Relaxed structures: Pmc21 AlGaN2(100) [wurtzite (11-20)] on P21 HfZrO4(10-2) [ferroelectric hafnia (210)]

2 cells of AlGaN2(100) on 1 of HfZrO4(10-2), with [001] along [010]; the film is strained by +4.5% and −0.5% in the plane and −1.1% along its normal. The learned potential PET-MAD placed the film on the substrate, for up to three pairs of terminations. DFT then relaxed up to 6 Å on each side of the interface, with the rest of the substrate held and the rest of the film rigid, and the same atoms of each slab alone.

The strained slab of Pmc21 AlGaN2(100) [wurtzite (11-20)] alone (24 Al, 24 Ga and 48 N atoms), relaxed in r2SCAN+rVV10:
96
Lattice="5.0603 0 0 0 11.3616 0 0 0 30.24" pbc="T T F"
N 2.048 3.153 6.619
N 4.578 4.903 6.619
N 2.048 8.834 6.619
N 4.578 10.583 6.619
Al 3.812 3.287 6.822
Al 1.282 4.769 6.822
Al 3.812 8.967 6.822
Al 1.282 10.45 6.822
N 1.954 0.232 8.138
Ga 3.917 0.258 8.088
Ga 1.387 2.117 8.087
N 4.484 2.143 8.138
N 1.954 5.913 8.138
Ga 3.917 5.939 8.088
Ga 1.387 7.798 8.087
N 4.484 7.824 8.138
N 2.007 3.139 9.696
Al 3.909 3.095 9.719
N 4.536 4.917 9.696
Al 1.378 4.96 9.719
N 2.006 8.82 9.696
Al 3.909 8.777 9.719
Al 1.378 10.641 9.719
N 4.537 10.598 9.696
Ga 3.91 0.243 11.245
Ga 1.381 2.133 11.245
Ga 3.91 5.924 11.245
Ga 1.381 7.813 11.245
N 1.946 0.232 11.254
N 4.477 2.144 11.254
N 1.946 5.912 11.254
N 4.477 7.825 11.254
N 2.01 3.142 12.801
Al 3.907 3.094 12.802
N 4.538 4.915 12.802
Al 1.375 4.963 12.801
N 2.01 8.823 12.801
Al 3.907 8.774 12.802
Al 1.375 10.644 12.801
N 4.538 10.595 12.802
N 1.938 0.231 14.354
Ga 3.906 0.244 14.355
Ga 1.375 2.132 14.354
N 4.469 2.144 14.355
N 1.938 5.912 14.354
Ga 3.906 5.925 14.355
Ga 1.375 7.813 14.354
N 4.469 7.825 14.355
N 2.01 3.142 15.907
Al 3.907 3.094 15.908
N 4.538 4.915 15.908
Al 1.375 4.963 15.907
N 2.01 8.823 15.907
Al 3.907 8.774 15.908
Al 1.375 10.644 15.907
N 4.538 10.595 15.908
N 1.938 0.231 17.46
Ga 3.906 0.244 17.461
Ga 1.375 2.132 17.46
N 4.469 2.144 17.461
N 1.938 5.912 17.46
Ga 3.906 5.925 17.461
Ga 1.375 7.813 17.46
N 4.469 7.825 17.461
N 2.004 3.147 19.01
Al 3.903 3.094 19.009
N 4.533 4.909 19.011
Al 1.372 4.962 19.008
N 2.004 8.828 19.01
Al 3.903 8.775 19.009
Al 1.372 10.643 19.008
N 4.533 10.589 19.011
Ga 3.906 0.246 20.539
Ga 1.376 2.127 20.538
Ga 3.906 5.927 20.539
Ga 1.376 7.808 20.538
N 1.936 0.216 20.562
N 4.467 2.156 20.561
N 1.936 5.897 20.562
N 4.467 7.837 20.561
N 2.015 3.143 22.132
N 4.543 4.908 22.132
N 2.015 8.824 22.132
N 4.543 10.589 22.132
Al 3.911 3.111 22.156
Al 1.379 4.941 22.157
Al 3.911 8.792 22.156
Al 1.379 10.622 22.157
Ga 3.803 0.434 23.434
Ga 1.272 1.937 23.433
Ga 3.803 6.115 23.434
Ga 1.272 7.618 23.433
N 1.99 0.239 23.611
N 4.52 2.134 23.614
N 1.99 5.92 23.611
N 4.52 7.815 23.614

The interface (24 Al, 24 Ga, 16 Hf, 48 N, 64 O and 16 Zr atoms), relaxed in r2SCAN+rVV10:
192
Lattice="5.0603 0 0 0 11.3616 0 0 0 50.4" pbc="T T F"
O 1.368 4.872 6.848
O 1.587 10.679 6.891
Zr 2.374 6.415 7.525
Hf 0.441 0.662 7.716
O 1.16 8.015 7.67
O 1.599 2.275 7.84
O 3.64 8.148 7.839
O 4.154 2.334 7.92
O 4.137 5.685 8.239
Zr 0.257 3.958 8.278
Hf 2.388 9.625 8.399
O 4.069 10.917 8.587
Hf 4.942 7.504 9.261
O 1.514 0.152 9.398
O 1.582 6.122 9.351
Zr 2.731 2.023 9.537
O 1.373 3.62 9.984
O 1.186 8.995 10.087
O 3.886 3.712 10.181
O 3.704 9.056 10.28
O 4.38 1.262 10.6
Zr 4.965 10.682 10.637
Hf 2.571 5.185 10.937
O 4.27 6.402 10.891
O 1.856 1.8 11.632
Hf 0.066 2.923 11.689
O 1.8 6.89 11.976
Zr 2.492 8.789 11.971
O 1.254 10.521 12.296
O 3.782 10.608 12.443
O 1.252 4.476 12.46
O 3.784 4.562 12.606
Zr 5.04 6.275 12.925
O 4.362 8.197 12.894
Hf 2.516 0.738 13.225
O 4.335 1.874 13.222
O 1.805 8.74 14.008
Hf 5.046 9.876 14.005
O 1.832 2.416 14.336
Zr 2.51 4.338 14.305
O 1.254 6.051 14.624
O 1.252 0.006 14.787
O 3.782 6.138 14.77
O 3.784 0.092 14.934
O 4.362 3.728 15.221
Zr 5.04 1.806 15.252
O 4.335 8.765 15.549
Hf 2.516 7.629 15.553
O 1.805 4.27 16.335
Hf 5.046 5.406 16.332
Zr 2.51 11.23 16.633
O 1.832 9.308 16.663
O 1.254 1.581 16.951
O 3.782 1.668 17.097
O 1.252 6.898 17.114
O 3.784 6.984 17.261
O 4.362 10.619 17.549
Zr 5.04 8.697 17.579
Hf 2.516 3.16 17.88
O 4.335 4.296 17.877
Hf 5.046 0.936 18.659
O 1.805 11.162 18.662
O 1.832 4.838 18.99
Zr 2.51 6.76 18.96
O 1.254 8.473 19.278
O 1.252 2.428 19.442
O 3.782 8.56 19.424
O 3.79 2.488 19.609
Zr 5.02 4.223 19.895
O 4.327 6.149 19.915
Hf 2.562 10.079 20.199
O 4.388 11.225 20.253
O 1.731 6.671 20.992
Hf 5.041 7.827 20.983
O 1.879 0.4 21.282
Zr 2.49 2.329 21.311
O 1.21 3.976 21.606
O 3.754 4.064 21.679
O 1.299 9.311 21.739
O 3.817 9.401 21.873
Zr 0.151 11.027 22.262
O 4.176 1.571 22.552
Hf 2.419 5.575 22.588
O 4.086 6.945 22.609
Hf 5.03 3.433 23.333
O 1.759 2.203 23.355
Zr 2.652 9.122 23.604
O 1.582 7.353 23.751
O 4.149 10.727 23.931
O 1.653 10.865 23.942
O 3.701 4.905 24.019
O 1.114 4.959 24.036
Hf 3.127 0.992 24.383
Zr 4.832 6.516 24.517
O 4.293 2.534 25.043
O 3.936 8.322 25.027
N 4.035 5.577 26.511
Ga 4.447 9.431 26.478
N 3.698 11.303 26.496
N 1.423 3.642 26.631
Ga 4.608 3.66 26.563
N 1.271 9.29 26.553
Ga 2.177 5.306 26.707
Ga 1.89 10.98 26.839
Al 4.396 0.852 28.017
N 1.362 6.535 28.004
Al 4.519 6.538 28.043
Al 1.94 8.347 28.013
N 3.833 8.336 28.031
N 1.231 0.884 28.084
Al 1.952 2.68 28.076
N 3.842 2.657 28.071
Ga 4.488 3.656 29.618
Ga 1.96 5.529 29.624
N 3.927 5.57 29.601
N 1.369 9.304 29.612
Ga 4.46 9.333 29.588
N 3.879 11.245 29.602
N 1.387 3.634 29.651
Ga 1.917 11.205 29.658
Al 4.461 0.823 31.157
N 1.3 0.878 31.174
N 3.843 2.638 31.169
Al 1.947 2.692 31.178
Al 4.474 6.508 31.161
N 1.315 6.557 31.154
N 3.843 8.323 31.16
Al 1.944 8.374 31.159
N 1.377 3.641 32.715
Ga 4.47 3.654 32.715
Ga 1.94 5.542 32.714
N 3.907 5.554 32.715
N 1.377 9.322 32.715
Ga 4.47 9.334 32.715
Ga 1.94 11.223 32.714
N 3.907 11.235 32.715
Al 4.469 0.823 34.268
N 1.306 0.871 34.267
N 3.838 2.644 34.269
Al 1.94 2.692 34.268
Al 4.469 6.503 34.268
N 1.306 6.552 34.267
N 3.838 8.324 34.269
Al 1.94 8.373 34.268
N 1.377 3.641 35.821
Ga 4.47 3.654 35.822
Ga 1.94 5.542 35.82
N 3.907 5.554 35.822
N 1.377 9.322 35.821
Ga 4.47 9.334 35.822
Ga 1.94 11.223 35.82
N 3.907 11.235 35.822
Al 4.469 0.823 37.374
N 1.306 0.871 37.374
N 3.838 2.644 37.375
Al 1.94 2.692 37.374
Al 4.469 6.503 37.374
N 1.306 6.552 37.374
N 3.838 8.324 37.375
Al 1.94 8.373 37.374
N 1.37 3.641 38.923
Ga 4.464 3.655 38.926
Ga 1.933 5.541 38.925
N 3.899 5.554 38.923
N 1.37 9.321 38.923
Ga 4.464 9.335 38.926
Ga 1.933 11.222 38.925
N 3.899 11.235 38.923
Al 4.467 0.826 40.453
N 1.31 0.864 40.478
N 3.842 2.649 40.479
Al 1.938 2.687 40.452
N 1.31 6.545 40.478
Al 4.467 6.506 40.453
N 3.842 8.33 40.479
Al 1.938 8.368 40.452
N 1.36 3.643 42.035
N 3.889 5.551 42.036
N 1.36 9.324 42.035
N 3.889 11.232 42.036
Ga 4.457 3.669 42.085
Ga 1.928 5.526 42.086
Ga 4.457 9.35 42.085
Ga 1.928 11.207 42.086
Al 4.561 1.017 43.343
Al 2.031 2.496 43.34
Al 4.561 6.698 43.343
Al 2.031 8.176 43.34
N 1.263 0.883 43.549
N 3.793 2.629 43.548
N 1.263 6.564 43.549
N 3.793 8.31 43.548

The strained slab of Pmc21 AlGaN2(100) [wurtzite (11-20)] alone (24 Al, 24 Ga and 48 N atoms), relaxed in r2SCAN+rVV10:
96
Lattice="5.0603 0 0 0 11.3616 0 0 0 30.24" pbc="T T F"
N 1.32 3.67 6.628
N 3.85 5.546 6.628
N 1.32 9.35 6.628
N 3.85 11.226 6.628
Ga 4.564 3.844 6.794
Ga 2.034 5.371 6.793
Ga 4.564 9.525 6.794
Ga 2.034 11.052 6.793
Al 4.458 0.846 8.08
N 1.29 0.891 8.108
N 3.821 2.643 8.109
Al 1.928 2.688 8.08
Al 4.458 6.527 8.08
N 1.29 6.572 8.108
N 3.821 8.324 8.109
Al 1.927 8.369 8.08
N 1.371 3.64 9.682
Ga 4.465 3.667 9.693
Ga 1.935 5.548 9.693
N 3.901 5.575 9.682
N 1.371 9.32 9.682
Ga 4.465 9.348 9.693
Ga 1.935 11.228 9.693
N 3.901 11.256 9.682
Al 4.465 0.832 11.227
N 1.303 0.888 11.23
N 3.833 2.646 11.23
Al 1.935 2.702 11.227
Al 4.465 6.512 11.227
N 1.303 6.568 11.23
N 3.834 8.327 11.23
Al 1.935 8.383 11.227
N 1.37 3.651 12.779
Ga 4.463 3.663 12.78
Ga 1.933 5.552 12.779
N 3.899 5.564 12.78
N 1.37 9.331 12.779
Ga 4.463 9.344 12.78
Ga 1.933 11.232 12.779
N 3.899 11.245 12.78
Al 4.461 0.832 14.333
N 1.298 0.881 14.332
Al 1.933 2.702 14.332
N 3.83 2.653 14.333
Al 4.461 6.513 14.333
N 1.298 6.561 14.332
N 3.83 8.334 14.333
Al 1.933 8.383 14.332
N 1.37 3.651 15.885
Ga 4.463 3.663 15.886
Ga 1.933 5.552 15.885
N 3.899 5.564 15.886
N 1.37 9.331 15.885
Ga 4.463 9.344 15.886
Ga 1.933 11.232 15.885
N 3.899 11.245 15.886
Al 4.461 0.832 17.439
N 1.298 0.881 17.438
Al 1.933 2.702 17.439
N 3.83 2.653 17.439
Al 4.461 6.513 17.439
N 1.298 6.561 17.438
N 3.83 8.334 17.439
Al 1.933 8.383 17.439
N 1.362 3.65 18.987
Ga 4.457 3.664 18.99
Ga 1.926 5.551 18.989
N 3.891 5.564 18.987
N 1.362 9.331 18.987
Ga 4.457 9.345 18.99
Ga 1.926 11.232 18.989
N 3.891 11.245 18.987
Al 4.459 0.835 20.517
N 1.302 0.874 20.543
Al 1.93 2.696 20.517
N 3.835 2.658 20.543
Al 4.459 6.516 20.517
N 1.302 6.555 20.543
N 3.835 8.339 20.543
Al 1.93 8.377 20.517
N 1.352 3.653 22.1
Ga 4.45 3.679 22.15
N 3.882 5.561 22.101
N 1.352 9.334 22.1
Ga 4.45 9.359 22.15
N 3.882 11.242 22.101
Ga 1.92 5.535 22.151
Ga 1.92 11.216 22.151
Al 4.553 1.026 23.407
Al 2.024 2.505 23.405
Al 4.553 6.707 23.407
Al 2.024 8.186 23.405
N 1.256 0.892 23.614
N 3.785 2.639 23.612
N 1.256 6.573 23.614
N 3.785 8.32 23.612
